Relaxed structures from a DFT study of H2O adsorbed on Al/Rh-terminated RhAl(110)

They can include metastable forms and reference structures, such as a clean host or a free molecule. Learned potentials proposed many of the starting structures, and made any amorphous part.

A slab (Al32H2ORh32), relaxed in rev-vdW-DF2 with the first 32 atoms held:
67
Lattice="10.3569 0 0 -3.4523 9.7646 0 0 0 22.5" pbc="T T F"
Rh 0.863 1.221 6
Al 3.452 1.221 6
Rh 6.042 1.221 6
Al 8.631 1.221 6
Al 0 3.662 6
Rh 2.589 3.662 6
Al 5.178 3.662 6
Rh 7.768 3.662 6
Rh -0.863 6.103 6
Al 1.726 6.103 6
Rh 4.315 6.103 6
Al 6.905 6.103 6
Al -1.726 8.544 6
Rh 0.863 8.544 6
Al 3.452 8.544 6
Rh 6.042 8.544 6
Al 0 0 8.114
Rh 2.589 0 8.114
Al 5.178 0 8.114
Rh 7.768 0 8.114
Rh -0.863 2.441 8.114
Al 1.726 2.441 8.114
Rh 4.315 2.441 8.114
Al 6.905 2.441 8.114
Al -1.726 4.882 8.114
Rh 0.863 4.882 8.114
Al 3.452 4.882 8.114
Rh 6.042 4.882 8.114
Rh -2.589 7.324 8.114
Al 0 7.324 8.114
Rh 2.589 7.324 8.114
Al 5.179 7.324 8.114
Rh 0.865 1.218 10.184
Rh 6.04 1.221 10.188
Al 8.629 1.22 10.243
Al -0.001 3.663 10.247
Rh 2.592 3.661 10.184
Al 5.177 3.659 10.242
Rh 7.772 3.666 10.195
Rh -0.866 6.098 10.196
Al 1.726 6.105 10.243
Rh 4.313 6.105 10.182
Al 6.908 6.1 10.247
Al -1.723 8.546 10.242
Rh 0.862 8.545 10.188
Al 3.452 8.544 10.247
Rh 6.039 8.545 10.182
Al 3.452 1.221 10.251
Rh 9.491 2.437 12.242
Rh 0.866 4.886 12.243
Rh 6.034 4.876 12.239
Rh -2.586 7.333 12.239
Rh 2.586 0.001 12.255
Rh 4.313 2.444 12.256
Rh 2.592 7.324 12.251
Rh 4.316 9.762 12.251
Al 5.177 0.001 12.44
Al 1.725 2.442 12.428
Al 6.903 2.441 12.426
Al 3.456 4.886 12.439
Al 0 7.325 12.426
Al 5.184 7.32 12.433
Al 6.902 9.76 12.439
Al -1.716 4.875 12.607
O 8.405 5.045 14.675
H 7.477 4.753 14.833
H -1.96 6.017 14.835

A slab (Al32H2ORh32), relaxed in rev-vdW-DF2 with the first 32 atoms held:
67
Lattice="10.3569 0 0 -3.4523 9.7646 0 0 0 22.5" pbc="T T F"
Rh 0.863 1.221 6
Al 3.452 1.221 6
Rh 6.042 1.221 6
Al 8.631 1.221 6
Al 0 3.662 6
Rh 2.589 3.662 6
Al 5.178 3.662 6
Rh 7.768 3.662 6
Rh -0.863 6.103 6
Al 1.726 6.103 6
Rh 4.315 6.103 6
Al 6.905 6.103 6
Al -1.726 8.544 6
Rh 0.863 8.544 6
Al 3.452 8.544 6
Rh 6.042 8.544 6
Al 0 0 8.114
Rh 2.589 0 8.114
Al 5.178 0 8.114
Rh 7.768 0 8.114
Rh -0.863 2.441 8.114
Al 1.726 2.441 8.114
Rh 4.315 2.441 8.114
Al 6.905 2.441 8.114
Al -1.726 4.882 8.114
Rh 0.863 4.882 8.114
Al 3.452 4.882 8.114
Rh 6.042 4.882 8.114
Rh -2.589 7.324 8.114
Al 0 7.324 8.114
Rh 2.589 7.324 8.114
Al 5.179 7.324 8.114
Rh 0.867 1.218 10.181
Al 3.453 1.22 10.243
Rh 6.044 1.224 10.195
Al 8.629 1.223 10.248
Al -0.001 3.663 10.243
Rh 2.585 3.664 10.183
Al 5.181 3.661 10.248
Rh 7.764 3.657 10.195
Rh -0.863 6.104 10.188
Al 1.726 6.103 10.249
Rh 4.311 6.106 10.181
Al 6.906 6.103 10.243
Al -1.726 8.544 10.249
Rh 0.863 8.544 10.188
Al 3.451 8.545 10.243
Rh 6.045 8.542 10.183
Rh -0.859 2.443 12.244
Rh 4.311 2.441 12.241
Rh 6.041 4.888 12.243
Rh 4.316 9.762 12.241
Rh 2.589 0.001 12.252
Rh 0.864 4.88 12.254
Rh 2.59 7.324 12.252
Rh 7.764 7.324 12.253
Al -0.002 0.005 12.432
Al 5.181 0.005 12.432
Al 1.723 2.441 12.438
Al 3.457 4.882 12.432
Al 8.629 4.88 12.421
Al -0.001 7.323 12.436
Al 5.179 7.321 12.438
Al 6.899 2.432 12.616
O 6.938 2.541 14.686
H 6.555 3.412 14.933
H 7.879 2.551 14.968

A slab (Al32H2ORh32), relaxed in rev-vdW-DF2 with the first 32 atoms held:
67
Lattice="10.3569 0 0 -3.4523 9.7646 0 0 0 22.5" pbc="T T F"
Rh 0.863 1.221 6
Al 3.452 1.221 6
Rh 6.042 1.221 6
Al 8.631 1.221 6
Al 0 3.662 6
Rh 2.589 3.662 6
Al 5.178 3.662 6
Rh 7.768 3.662 6
Rh -0.863 6.103 6
Al 1.726 6.103 6
Rh 4.315 6.103 6
Al 6.905 6.103 6
Al -1.726 8.544 6
Rh 0.863 8.544 6
Al 3.452 8.544 6
Rh 6.042 8.544 6
Al 0 0 8.114
Rh 2.589 0 8.114
Al 5.178 0 8.114
Rh 7.768 0 8.114
Rh -0.863 2.441 8.114
Al 1.726 2.441 8.114
Rh 4.315 2.441 8.114
Al 6.905 2.441 8.114
Al -1.726 4.882 8.114
Rh 0.863 4.882 8.114
Al 3.452 4.882 8.114
Rh 6.042 4.882 8.114
Rh -2.589 7.324 8.114
Al 0 7.324 8.114
Rh 2.589 7.324 8.114
Al 5.179 7.324 8.114
Rh 0.86 1.223 10.185
Al 3.449 1.217 10.247
Rh 6.04 1.218 10.183
Al 8.631 1.221 10.246
Al -0.001 3.662 10.246
Rh 2.587 3.66 10.183
Rh 7.75 3.674 10.197
Rh -0.863 6.106 10.184
Al 1.726 6.105 10.247
Rh 4.335 6.089 10.196
Al -1.722 8.549 10.248
Rh 0.866 8.543 10.186
Al 3.451 8.543 10.246
Rh 6.044 8.546 10.183
Al 5.178 3.66 10.265
Al 6.906 6.103 10.267
Rh 9.488 2.446 12.249
Rh 2.59 0.003 12.256
Rh 4.306 2.429 12.257
Rh 0.86 4.885 12.253
Rh 6.036 4.882 12.326
Rh -2.579 7.339 12.256
Rh 2.593 7.322 12.251
Rh 4.315 9.763 12.253
Al 0.007 0.014 12.446
Al 6.906 2.41 12.396
Al -1.703 4.891 12.403
Al 3.422 4.875 12.39
Al 0.01 7.336 12.45
Al 5.176 7.349 12.389
Al 1.719 2.434 12.45
Al 1.719 9.756 12.454
O 6.125 4.729 14.737
H 5.336 4.188 14.937
H 5.938 5.618 15.094

A slab (Al32H2ORh32), relaxed in rev-vdW-DF2 with the first 32 atoms held:
67
Lattice="10.3569 0 0 -3.4523 9.7646 0 0 0 22.5" pbc="T T F"
Rh 0.863 1.221 6
Al 3.452 1.221 6
Rh 6.042 1.221 6
Al 8.631 1.221 6
Al 0 3.662 6
Rh 2.589 3.662 6
Al 5.178 3.662 6
Rh 7.768 3.662 6
Rh -0.863 6.103 6
Al 1.726 6.103 6
Rh 4.315 6.103 6
Al 6.905 6.103 6
Al -1.726 8.544 6
Rh 0.863 8.544 6
Al 3.452 8.544 6
Rh 6.042 8.544 6
Al 0 0 8.114
Rh 2.589 0 8.114
Al 5.178 0 8.114
Rh 7.768 0 8.114
Rh -0.863 2.441 8.114
Al 1.726 2.441 8.114
Rh 4.315 2.441 8.114
Al 6.905 2.441 8.114
Al -1.726 4.882 8.114
Rh 0.863 4.882 8.114
Al 3.452 4.882 8.114
Rh 6.042 4.882 8.114
Rh -2.589 7.324 8.114
Al 0 7.324 8.114
Rh 2.589 7.324 8.114
Al 5.179 7.324 8.114
Rh 0.868 1.218 10.181
Al 3.453 1.221 10.249
Rh 6.041 1.22 10.188
Al 8.63 1.221 10.243
Al -0.002 3.663 10.248
Rh 2.593 3.66 10.183
Al 5.179 3.661 10.243
Rh 7.771 3.667 10.195
Rh -0.866 6.099 10.196
Al 1.726 6.104 10.243
Rh 4.311 6.106 10.181
Al 6.906 6.101 10.248
Al -1.725 8.544 10.243
Rh 0.863 8.544 10.188
Al 3.452 8.544 10.249
Rh 6.038 8.547 10.183
Rh 9.494 2.437 12.244
Rh 0.867 4.882 12.241
Rh 6.037 4.88 12.244
Rh -2.591 7.328 12.241
Rh 2.588 0 12.252
Rh 7.771 0 12.254
Rh 4.314 2.444 12.253
Rh 2.589 7.323 12.252
Al -0.001 0.004 12.438
Al 5.179 0.002 12.436
Al 1.722 2.441 12.433
Al 6.906 2.443 12.421
Al 3.456 4.883 12.438
Al -0.003 7.319 12.432
Al 5.18 7.319 12.432
Al -1.718 4.892 12.612
O 8.578 4.797 14.686
H 8.934 3.919 14.948
H 7.633 4.815 14.951

A slab (Al32H2ORh32), relaxed in rev-vdW-DF2 with the first 32 atoms held:
67
Lattice="10.3569 0 0 -3.4523 9.7646 0 0 0 22.5" pbc="T T F"
Rh 0.863 1.221 6
Al 3.452 1.221 6
Rh 6.042 1.221 6
Al 8.631 1.221 6
Al 0 3.662 6
Rh 2.589 3.662 6
Al 5.178 3.662 6
Rh 7.768 3.662 6
Rh -0.863 6.103 6
Al 1.726 6.103 6
Rh 4.315 6.103 6
Al 6.905 6.103 6
Al -1.726 8.544 6
Rh 0.863 8.544 6
Al 3.452 8.544 6
Rh 6.042 8.544 6
Al 0 0 8.114
Rh 2.589 0 8.114
Al 5.178 0 8.114
Rh 7.768 0 8.114
Rh -0.863 2.441 8.114
Al 1.726 2.441 8.114
Rh 4.315 2.441 8.114
Al 6.905 2.441 8.114
Al -1.726 4.882 8.114
Rh 0.863 4.882 8.114
Al 3.452 4.882 8.114
Rh 6.042 4.882 8.114
Rh -2.589 7.324 8.114
Al 0 7.324 8.114
Rh 2.589 7.324 8.114
Al 5.179 7.324 8.114
Rh 0.86 1.219 10.184
Al 3.452 1.222 10.246
Rh 6.038 1.223 10.185
Al 8.627 1.216 10.248
Rh 2.571 3.674 10.198
Al 5.178 3.661 10.246
Rh 7.766 3.659 10.183
Rh -0.844 6.089 10.196
Rh 4.316 6.106 10.183
Al 6.905 6.104 10.246
Al -1.728 8.543 10.247
Rh 0.864 8.546 10.183
Al 3.455 8.549 10.248
Rh 6.044 8.542 10.186
Al 0 3.66 10.266
Al 1.727 6.104 10.266
Rh 4.309 2.445 12.249
Rh 2.587 0.001 12.253
Rh 7.765 0 12.256
Rh 9.483 2.428 12.256
Rh 0.86 4.885 12.326
Rh 6.041 4.883 12.253
Rh -2.586 7.321 12.251
Rh 2.598 7.337 12.257
Al 5.183 0.011 12.449
Al 1.726 2.415 12.402
Al 6.894 2.431 12.446
Al 3.48 4.891 12.398
Al 8.604 4.876 12.389
Al -0.003 7.353 12.39
Al 5.185 7.334 12.453
Al 6.896 9.753 12.451
O 1.01 4.817 14.737
H 1.151 5.75 14.991
H 0.121 4.58 15.063
